Relaxed crystal structures

Ca3SiO (Pnma), relaxed in PBE:
{"group": "Pnma", "cell": {"a": 6.671, "b": 9.448, "c": 6.688}, "sites": [["Ca", "4c", -0.0033, 0.25, 0.0411], ["Ca", "8d", 0.2293, 0.521, 0.2707], ["Si", "4c", 0.0104, 0.25, 0.5016], ["O", "4a", 0, 0, 0]]}

CaTaO2N (Pnma), relaxed in PBE:
{"group": "Pnma", "cell": {"a": 5.52, "b": 8.156, "c": 5.526}, "sites": [["Ca", "4c", 0.0146, 0.25, 0.5113], ["Ta", "4a", 0, 0, 0], ["N", "4c", 0.4898, 0.25, 0.5348], ["O", "8d", 0.3183, 0.0162, 0.1817]]}

NdTiO2N (Pnma), relaxed in PBE:
{"group": "Pnma", "cell": {"a": 5.521, "b": 8.032, "c": 5.477}, "sites": [["Nd", "4c", 0.0339, 0.25, 0.5044], ["Ti", "4a", 0, 0, 0], ["N", "4c", 0.4873, 0.25, 0.5527], ["O", "8d", 0.3069, 0.0264, 0.1933]]}

LaTiO2N (Pnma), relaxed in PBE:
{"group": "Pnma", "cell": {"a": 5.529, "b": 8.118, "c": 5.523}, "sites": [["La", "4c", 0.0186, 0.25, 0.5033], ["Ti", "4a", 0, 0, 0], ["N", "4c", 0.4933, 0.25, 0.5365], ["O", "8d", 0.3036, 0.0173, 0.1966]]}

NdCoO3 (Pnma), relaxed in PBE:
{"group": "Pnma", "cell": {"a": 5.444, "b": 7.608, "c": 5.362}, "sites": [["Nd", "4c", 0.05, 0.25, 0.4894], ["Co", "4a", 0, 0, 0], ["O", "4c", 0.4873, 0.25, 0.5775], ["O", "8d", 0.2897, 0.0411, 0.2091]]}

YCoO3 (Pnma), relaxed in PBE:
{"group": "Pnma", "cell": {"a": 5.495, "b": 7.4, "c": 5.152}, "sites": [["Y", "4c", 0.0745, 0.25, 0.4791], ["Co", "4a", 0, 0, 0], ["O", "4c", 0.4702, 0.25, 0.6024], ["O", "8d", 0.3018, 0.0511, 0.1914]]}

LaTaON2 (Imma), relaxed in PBE:
{"group": "Imma", "cell": {"a": 5.781, "b": 7.969, "c": 5.798}, "sites": [["La", "4e", 0, 0.25, 0.4859], ["Ta", "4a", 0, 0, 0], ["O", "4e", 0, 0.25, 0.9156], ["N", "8g", 0.25, 0.0462, 0.25]]}

NdTaON2 (Pnma), relaxed in PBE:
{"group": "Pnma", "cell": {"a": 5.771, "b": 7.942, "c": 5.716}, "sites": [["Nd", "4c", 0.0329, 0.25, 0.4822], ["Ta", "4a", 0, 0, 0], ["O", "4c", 0.4807, 0.25, 0.5936], ["N", "8d", 0.2755, 0.05, 0.2256]]}

TbTaON2 (Pnma), relaxed in PBE:
{"group": "Pnma", "cell": {"a": 5.734, "b": 7.865, "c": 5.557}, "sites": [["Tb", "4c", 0.0526, 0.25, 0.4761], ["Ta", "4a", 0, 0, 0], ["O", "4c", 0.4662, 0.25, 0.6124], ["N", "8d", 0.2892, 0.0586, 0.2103]]}

SmTaON2 (Pnma), relaxed in PBE:
{"group": "Pnma", "cell": {"a": 5.758, "b": 7.907, "c": 5.646}, "sites": [["Sm", "4c", 0.0432, 0.25, 0.4793], ["Ta", "4a", 0, 0, 0], ["O", "4c", 0.4738, 0.25, 0.6019], ["N", "8d", 0.2827, 0.0539, 0.2179]]}

LaZrO2N (Pnma), relaxed in PBE:
{"group": "Pnma", "cell": {"a": 5.809, "b": 8.503, "c": 5.768}, "sites": [["La", "4c", 0.033, 0.25, 0.5122], ["Zr", "4a", 0, 0, 0], ["N", "4c", 0.4721, 0.25, 0.5757], ["O", "8d", 0.3175, 0.0337, 0.1823]]}

SrTaO2N (P4/mbm), relaxed in PBE:
{"group": "P4/mbm", "cell": {"a": 5.666, "c": 4.125}, "sites": [["Sr", "2c", 0, 0.5, 0.5], ["Ta", "2a", 0, 0, 0], ["O", "4g", 0.2052, 0.7052, 0], ["N", "2b", 0, 0, 0.5]]}

SmTaON2 (P212121), relaxed in PBE:
{"group": "P2_12_12_1", "cell": {"a": 5.741, "b": 8.058, "c": 5.599}, "sites": [["Sm", "4a", 0.049, 0.2478, 0.7498], ["Ta", "4a", -0.0162, -0.0069, 0.2611], ["N", "4a", 0.4739, 0.247, 0.8331], ["O", "4a", 0.306, 0.0445, 0.4293], ["N", "4a", 0.7018, 0.9586, 0.0451]]}
